Relaxed structures: P4/mbm V3B2(100) on P-31m BaSb2O6(11-20)

3 cells of V3B2(100) on 1 of BaSb2O6(11-20), with [010] along [0001]; the film is strained by +2.2% and +1.1% in the plane and −0.4% along its normal. The learned potential PET-MAD placed the film on the substrate, for up to three pairs of terminations. DFT then relaxed up to 6 Å on each side of the interface, with the rest of the substrate held and the rest of the film rigid, and the same atoms of each slab alone.

The interface (24 B, 7 Ba, 42 O, 14 Sb and 36 V atoms), relaxed in r2SCAN+rVV10:
123
Lattice="5.7583 0 0 0 9.2031 0 0 0 43.2" pbc="T T F"
O 3.975 1.765 6.793
O 3.968 7.436 6.79
O 4.524 4.601 7.609
Ba 5.619 9.2 7.818
Sb 3.295 3.063 7.919
Sb 3.294 6.137 7.918
O 2.006 4.6 7.991
O 1.864 1.932 8.857
O 1.864 7.271 8.856
O 4.148 2.797 9.666
O 4.148 6.406 9.663
O 3.994 0 9.912
Ba 0.183 4.601 10.337
Sb 2.878 1.539 10.548
Sb 2.878 7.663 10.547
O 1.72 -0.001 11.085
O 1.754 2.828 11.571
O 1.754 6.376 11.571
O 4 1.768 12.191
O 4 7.435 12.191
O 4 4.602 12.598
Ba 0 0 13.212
Sb 2.879 3.068 13.212
Sb 2.879 6.135 13.212
O 1.758 4.602 13.827
O 1.758 1.768 14.233
O 1.758 7.435 14.233
O 4 2.833 14.848
O 4 6.37 14.848
O 4 0 15.254
Sb 2.879 1.534 15.869
Ba 0 4.602 15.869
Sb 2.879 7.669 15.869
O 1.758 0 16.484
O 1.758 2.833 16.89
O 1.758 6.37 16.89
O 4 1.768 17.505
O 4 7.435 17.505
O 4 4.602 17.911
Ba 0 0 18.526
Sb 2.879 3.068 18.526
Sb 2.879 6.135 18.526
O 1.758 4.602 19.14
O 1.834 7.49 19.55
O 1.834 1.714 19.551
O 4.024 2.876 20.154
O 4.024 6.327 20.154
O 4.142 0.001 20.742
Sb 2.938 1.589 21.214
Sb 2.938 7.616 21.212
Ba 0.031 4.602 21.356
O 1.939 0.001 21.89
O 1.663 2.695 22.225
O 1.661 6.512 22.223
O 4.079 2.079 22.807
O 4.076 7.128 22.808
Ba 5.599 0.003 23.378
Sb 2.599 2.604 24.144
O 2.338 4.606 24.136
Sb 2.594 6.607 24.142
O 5.394 1.474 25.638
O 5.394 7.739 25.639
O 5.45 4.607 25.652
V 1.528 4.607 26.103
V 1.471 1.539 26.21
V 1.472 7.676 26.21
B 2.899 0.006 26.569
B 2.978 3.062 26.606
B 2.978 6.153 26.605
V 5.249 3.075 26.8
V 5.249 6.14 26.801
V 5.236 0.006 26.904
B 1.618 0.006 27.729
B 1.638 3.096 27.698
B 1.638 6.119 27.697
V 3.325 1.534 28.104
V 3.338 4.608 28.078
V 3.325 7.681 28.104
V 0.457 1.548 28.879
V 0.452 4.608 28.871
V 0.457 7.667 28.879
B 4.598 0.006 29.217
B 4.598 3.074 29.203
B 4.598 6.141 29.203
V 2.335 0.006 29.892
V 2.336 3.077 29.882
V 2.336 6.138 29.882
B 0.101 0.006 30.487
B 0.099 3.079 30.485
B 0.099 6.136 30.485
V 4.196 1.541 30.866
V 4.192 4.608 30.865
V 4.196 7.674 30.866
V 1.32 1.54 31.695
V 1.32 4.608 31.695
V 1.32 7.675 31.695
B 2.973 0.007 32.073
B 2.973 3.074 32.073
B 2.973 6.142 32.073
V 5.211 0.005 32.678
V 5.211 3.073 32.678
V 5.211 6.141 32.678
B 1.698 0.007 33.352
B 1.698 3.075 33.352
B 1.698 6.143 33.352
V 3.331 1.54 33.713
V 3.331 4.608 33.713
V 3.331 7.676 33.713
V 0.472 1.541 34.493
V 0.472 4.609 34.493
V 0.472 7.677 34.493
B 4.505 0.006 34.851
B 4.505 3.074 34.851
B 4.505 6.142 34.851
V 2.307 0.001 35.639
V 2.307 3.069 35.639
V 2.307 6.137 35.639
B 0.012 0.006 36.018
B 0.012 3.074 36.018
B 0.012 6.141 36.018
V 4.33 1.538 36.376
V 4.33 4.606 36.376
V 4.33 7.674 36.376

The strained slab of P4/mbm V3B2(100) alone (24 B and 36 V atoms), relaxed in r2SCAN+rVV10:
60
Lattice="5.7583 0 0 0 9.2031 0 0 0 24" pbc="T T F"
V 1.431 1.542 6.896
V 1.431 4.609 6.896
V 1.431 7.677 6.896
B 2.881 0.008 7.251
B 2.881 3.076 7.251
B 2.881 6.143 7.251
V 5.204 0.008 7.642
V 5.203 3.076 7.642
V 5.204 6.143 7.642
B 1.623 0.008 8.443
B 1.623 3.076 8.443
B 1.623 6.143 8.443
V 3.374 1.542 8.774
V 3.374 4.61 8.774
V 3.374 7.677 8.774
V 0.461 1.542 9.569
V 0.461 4.61 9.569
V 0.461 7.677 9.569
B 4.599 0.008 9.931
B 4.599 3.076 9.931
B 4.599 6.143 9.931
V 2.348 0.008 10.588
V 2.348 3.076 10.588
V 2.348 6.143 10.588
B 0.105 0.008 11.203
B 0.105 3.076 11.203
B 0.105 6.143 11.203
V 4.198 1.542 11.581
V 4.198 4.61 11.581
V 4.198 7.677 11.581
V 1.327 1.542 12.409
V 1.327 4.61 12.409
V 1.327 7.677 12.409
B 2.979 0.009 12.787
B 2.979 3.076 12.787
B 2.979 6.144 12.787
V 5.217 0.007 13.392
V 5.217 3.075 13.392
V 5.217 6.143 13.392
B 1.704 0.009 14.066
B 1.704 3.077 14.066
B 1.704 6.145 14.066
V 3.338 1.542 14.427
V 3.338 4.61 14.427
V 3.338 7.678 14.427
V 0.479 1.543 15.208
V 0.479 4.611 15.208
V 0.479 7.679 15.208
B 4.512 0.008 15.565
B 4.512 3.076 15.565
B 4.512 6.144 15.565
V 2.313 0.003 16.353
V 2.313 3.071 16.353
V 2.313 6.139 16.353
B 0.019 0.008 16.733
B 0.019 3.076 16.733
B 0.019 6.143 16.733
V 4.337 1.54 17.09
V 4.337 4.608 17.09
V 4.337 7.676 17.09

The interface (24 B, 7 Ba, 42 O, 14 Sb and 36 V atoms), relaxed in r2SCAN+rVV10:
123
Lattice="5.7583 0 0 0 9.2031 0 0 0 43.2" pbc="T T F"
O 3.975 1.765 6.612
O 3.968 7.436 6.608
O 4.524 4.601 7.428
Ba 5.619 9.2 7.637
Sb 3.295 3.063 7.737
Sb 3.294 6.137 7.737
O 2.006 4.6 7.809
O 1.864 1.932 8.675
O 1.864 7.271 8.675
O 4.148 2.797 9.485
O 4.148 6.406 9.482
O 3.994 0 9.73
Ba 0.183 4.601 10.156
Sb 2.878 1.539 10.367
Sb 2.878 7.663 10.366
O 1.72 -0.001 10.904
O 1.754 2.828 11.39
O 1.754 6.376 11.39
O 4 1.768 12.01
O 4 7.435 12.01
O 4 4.602 12.416
Ba 0 0 13.031
Sb 2.879 3.068 13.031
Sb 2.879 6.135 13.031
O 1.758 4.602 13.646
O 1.758 1.768 14.052
O 1.758 7.435 14.052
O 4 2.833 14.667
O 4 6.37 14.667
O 4 0 15.073
Sb 2.879 1.534 15.688
Ba 0 4.602 15.688
Sb 2.879 7.669 15.688
O 1.758 0 16.302
O 1.758 2.833 16.709
O 1.758 6.37 16.709
O 4 1.768 17.323
O 4 7.435 17.323
O 4 4.602 17.73
Ba 0 0 18.344
Sb 2.879 3.068 18.344
Sb 2.879 6.135 18.344
O 1.758 4.602 18.959
O 1.809 1.748 19.398
O 1.81 7.457 19.397
O 4.04 2.858 19.961
O 4.041 6.346 19.962
O 4.115 0.001 20.482
Sb 2.961 1.571 21.022
Sb 2.961 7.633 21.022
Ba 0.052 4.599 21.083
O 1.915 0 21.676
O 1.824 2.781 22.1
O 1.825 6.42 22.096
O 4.15 1.888 22.6
O 4.146 7.324 22.605
O 4.072 4.605 23.176
Ba 5.706 0.005 23.271
Sb 3.003 3.048 23.812
Sb 2.999 6.158 23.808
O 0.664 1.48 25.407
O 0.667 7.745 25.408
O 0.497 4.613 25.484
V 1.485 3.092 26.024
V 1.486 6.134 26.026
V 1.578 0.012 26.179
B 3.628 0.012 26.87
B 3.607 3.065 26.853
B 3.608 6.161 26.853
V 5.324 1.553 27.088
V 5.281 4.613 27.105
V 5.324 7.674 27.089
V 2.482 1.538 28.007
V 2.465 4.613 27.956
V 2.482 7.689 28.007
B 0.786 3.081 28.235
B 0.786 6.146 28.235
B 0.793 0.012 28.257
V 4.337 3.075 28.947
V 4.337 6.152 28.947
V 4.356 0.012 28.953
B 2.086 0.012 29.593
B 2.07 3.088 29.569
B 2.07 6.139 29.569
V 0.427 1.547 29.954
V 0.421 4.613 29.957
V 0.427 7.68 29.954
V 3.307 1.547 30.76
V 3.304 4.614 30.75
V 3.307 7.68 30.76
B 4.969 0.012 31.139
B 4.967 3.081 31.134
B 4.967 6.146 31.134
V 1.441 0.011 31.772
V 1.441 3.079 31.772
V 1.441 6.146 31.772
B 3.679 0.013 32.385
B 3.679 3.081 32.385
B 3.679 6.149 32.385
V 5.356 1.546 32.774
V 5.356 4.614 32.774
V 5.356 7.682 32.774
V 2.447 1.546 33.565
V 2.447 4.614 33.565
V 2.447 7.682 33.565
B 0.804 0.013 34.015
B 0.804 3.08 34.015
B 0.804 6.148 34.015
V 4.324 0.011 34.541
V 4.324 3.078 34.541
V 4.324 6.146 34.541
B 2.134 0.01 35.24
B 2.134 3.078 35.24
B 2.134 6.146 35.24
V 0.455 1.546 35.647
V 0.455 4.614 35.647
V 0.455 7.682 35.647
V 3.443 1.545 36.334
V 3.443 4.613 36.334
V 3.443 7.68 36.334
B 4.913 0.011 36.551
B 4.913 3.079 36.551
B 4.913 6.146 36.551

The strained slab of P4/mbm V3B2(100) alone (24 B and 36 V atoms), relaxed in r2SCAN+rVV10:
60
Lattice="5.7583 0 0 0 9.2031 0 0 0 24" pbc="T T F"
V 1.683 0.014 6.814
V 1.683 3.082 6.814
V 1.683 6.15 6.814
B 3.796 0.015 7.485
B 3.796 3.083 7.485
B 3.796 6.15 7.485
V 5.446 1.549 7.773
V 5.446 4.617 7.773
V 5.446 7.684 7.773
V 2.566 1.549 8.525
V 2.566 4.617 8.525
V 2.566 7.684 8.525
B 0.929 0.015 8.913
B 0.929 3.083 8.913
B 0.929 6.15 8.913
V 4.484 0.015 9.569
V 4.484 3.083 9.569
V 4.484 6.151 9.569
B 2.217 0.015 10.203
B 2.217 3.083 10.203
B 2.217 6.15 10.203
V 0.567 1.549 10.583
V 0.567 4.617 10.583
V 0.567 7.684 10.583
V 3.434 1.549 11.372
V 3.434 4.617 11.372
V 3.434 7.684 11.372
B 5.095 0.015 11.76
B 5.095 3.083 11.76
B 5.095 6.151 11.76
V 1.57 0.014 12.397
V 1.57 3.082 12.397
V 1.57 6.149 12.397
B 3.808 0.016 13.01
B 3.808 3.084 13.01
B 3.808 6.152 13.01
V 5.485 1.55 13.399
V 5.485 4.617 13.399
V 5.485 7.685 13.399
V 2.576 1.549 14.19
V 2.576 4.617 14.19
V 2.576 7.685 14.19
B 0.933 0.016 14.64
B 0.933 3.083 14.64
B 0.933 6.151 14.64
V 4.453 0.014 15.166
V 4.453 3.082 15.166
V 4.453 6.149 15.166
B 2.263 0.013 15.865
B 2.263 3.081 15.865
B 2.263 6.149 15.865
V 0.584 1.55 16.272
V 0.584 4.617 16.272
V 0.584 7.685 16.272
V 3.572 1.548 16.959
V 3.572 4.616 16.959
V 3.572 7.684 16.959
B 5.042 0.014 17.177
B 5.042 3.082 17.177
B 5.042 6.15 17.177

The interface (24 B, 7 Ba, 42 O, 14 Sb and 36 V atoms), relaxed in r2SCAN+rVV10:
123
Lattice="5.7583 0 0 0 9.2031 0 0 0 43.2" pbc="T T F"
O 3.975 1.765 6.856
O 3.968 7.436 6.852
O 4.524 4.601 7.672
Ba 5.619 9.2 7.881
Sb 3.295 3.063 7.981
Sb 3.294 6.137 7.981
O 2.006 4.6 8.053
O 1.864 1.932 8.919
O 1.864 7.271 8.919
O 4.148 2.797 9.729
O 4.148 6.406 9.726
O 3.994 0 9.974
Ba 0.183 4.601 10.4
Sb 2.878 1.539 10.611
Sb 2.878 7.663 10.61
O 1.72 -0.001 11.148
O 1.754 2.828 11.634
O 1.754 6.376 11.634
O 4 1.768 12.254
O 4 7.435 12.254
O 4 4.602 12.66
Ba 0 0 13.275
Sb 2.879 3.068 13.275
Sb 2.879 6.135 13.275
O 1.758 4.602 13.89
O 1.758 1.768 14.296
O 1.758 7.435 14.296
O 4 2.833 14.911
O 4 6.37 14.911
O 4 0 15.317
Sb 2.879 1.534 15.932
Ba 0 4.602 15.932
Sb 2.879 7.669 15.932
O 1.758 0 16.546
O 1.758 2.833 16.953
O 1.758 6.37 16.953
O 4 1.768 17.567
O 4 7.435 17.567
O 4 4.602 17.974
Ba 0 0 18.588
Sb 2.879 3.068 18.588
Sb 2.879 6.135 18.588
O 1.758 4.602 19.203
O 1.827 1.727 19.659
O 1.827 7.476 19.659
O 4.049 2.891 20.206
O 4.05 6.312 20.206
O 4.147 0 20.653
Sb 2.991 1.612 21.274
Sb 2.991 7.591 21.274
Ba 0.013 4.602 21.655
O 2.186 0 22.06
O 1.728 2.599 22.429
O 1.728 6.604 22.428
O 4.181 2.034 22.821
O 4.181 7.169 22.821
Ba 5.696 0 22.911
O 3.469 4.601 23.215
Sb 2.983 2.938 24.147
Sb 2.982 6.265 24.147
O 0.275 4.601 24.782
O 0.34 1.49 24.924
O 0.34 7.712 24.924
B 5.027 4.601 25.73
B 5.023 1.552 25.811
B 5.023 7.651 25.811
V 0.907 3.061 26.144
V 0.907 6.141 26.144
V 0.887 0 26.257
V 3.732 3.04 26.862
V 3.732 6.163 26.862
V 3.766 0 26.977
B 2.102 1.529 27.343
B 2.095 4.601 27.307
B 2.102 7.674 27.343
V 5.628 4.601 27.897
V 5.629 1.543 27.954
V 5.629 7.66 27.954
B 3.393 1.543 28.54
B 3.393 4.601 28.501
B 3.393 7.66 28.54
V 1.733 3.073 28.946
V 1.733 6.129 28.946
V 1.743 0 28.972
V 4.594 3.075 29.732
V 4.593 6.128 29.732
V 4.596 0 29.757
B 0.506 1.538 30.142
B 0.502 4.601 30.125
B 0.506 7.665 30.142
V 2.752 4.601 30.748
V 2.755 1.539 30.758
V 2.755 7.663 30.758
B 4.983 1.534 31.389
B 4.983 4.602 31.389
B 4.983 7.67 31.389
V 0.888 0 31.766
V 0.888 3.067 31.766
V 0.888 6.135 31.766
V 3.763 0 32.568
V 3.763 3.067 32.568
V 3.763 6.135 32.568
B 2.116 1.534 32.957
B 2.116 4.601 32.957
B 2.116 7.669 32.957
V 5.618 1.531 33.577
V 5.618 4.599 33.577
V 5.618 7.667 33.577
B 3.424 1.533 34.255
B 3.424 4.6 34.255
B 3.424 7.668 34.255
V 1.784 3.066 34.624
V 1.784 6.133 34.624
V 1.784 9.201 34.624
V 4.655 3.065 35.358
V 4.655 6.133 35.358
V 4.655 9.2 35.358
B 0.51 1.532 35.655
B 0.51 4.6 35.655
B 0.51 7.668 35.655
V 2.555 1.529 36.329
V 2.555 4.596 36.329
V 2.555 7.664 36.329

The strained slab of P4/mbm V3B2(100) alone (24 B and 36 V atoms), relaxed in r2SCAN+rVV10:
60
Lattice="5.7583 0 0 0 9.2031 0 0 0 24" pbc="T T F"
B 5.054 1.534 6.794
B 5.054 4.601 6.794
B 5.054 7.669 6.794
V 0.781 0 7.05
V 0.781 3.067 7.05
V 0.781 6.135 7.05
V 3.778 0 7.726
V 3.778 3.067 7.726
V 3.778 6.135 7.726
B 2.099 1.534 8.128
B 2.099 4.601 8.128
B 2.099 7.669 8.128
V 5.668 1.534 8.823
V 5.668 4.601 8.823
V 5.668 7.669 8.823
B 3.415 1.534 9.352
B 3.415 4.601 9.352
B 3.415 7.669 9.352
V 1.776 0 9.802
V 1.776 3.067 9.802
V 1.776 6.135 9.802
V 4.618 0 10.584
V 4.618 3.067 10.584
V 4.618 6.135 10.584
B 0.541 1.534 10.994
B 0.541 4.601 10.994
B 0.541 7.669 10.994
V 2.786 1.534 11.604
V 2.786 4.601 11.604
V 2.786 7.669 11.604
B 5.011 1.534 12.237
B 5.011 4.602 12.237
B 5.011 7.67 12.237
V 0.916 0 12.615
V 0.916 3.067 12.615
V 0.916 6.135 12.615
V 3.792 0 13.416
V 3.792 3.067 13.416
V 3.792 6.135 13.416
B 2.144 1.534 13.806
B 2.144 4.601 13.806
B 2.144 7.669 13.806
V 5.646 1.531 14.426
V 5.646 4.599 14.426
V 5.646 7.667 14.426
B 3.453 1.532 15.104
B 3.453 4.6 15.104
B 3.453 7.668 15.104
V 1.812 3.065 15.472
V 1.812 6.133 15.472
V 1.812 9.201 15.472
V 4.683 3.065 16.206
V 4.683 6.132 16.206
V 4.683 9.2 16.206
B 0.538 1.532 16.504
B 0.538 4.6 16.504
B 0.538 7.667 16.504
V 2.583 1.528 17.178
V 2.583 4.596 17.178
V 2.583 7.664 17.178
